Relaxed surfaces of UMnO4 (Cmmm)

Miller indices refer to the conventional cell with roughly a = 6.8 Å, b = 6.7 Å, c = 3.5 Å. A slab's termination, or an adsorbate's site, needn't be the most stable one. Unless it was free, the lattice is the bulk crystal's, which may come from another functional.

A (100) slab (3 Mn, 12 O and 3 U atoms, net moment 15 μB), relaxed in r2SCAN:
18
Lattice="3.5047 0 0 0 6.6381 0 0 0 24.6506" pbc="T T F"
O 1.752 0 7.748
U 0 0 8.925
O 0 2.007 8.88
O 0 4.631 8.88
Mn 1.752 3.319 9.022
O 1.752 0 10.265
O 1.752 3.319 11.045
Mn 1.752 0 12.325
O 0 1.367 12.325
U 0 3.319 12.325
O 0 5.272 12.325
O 1.752 3.319 13.606
O 1.752 0 14.386
Mn 1.752 3.319 15.628
U 0 0 15.726
O 0 2.007 15.771
O 0 4.631 15.771
O 1.752 0 16.903
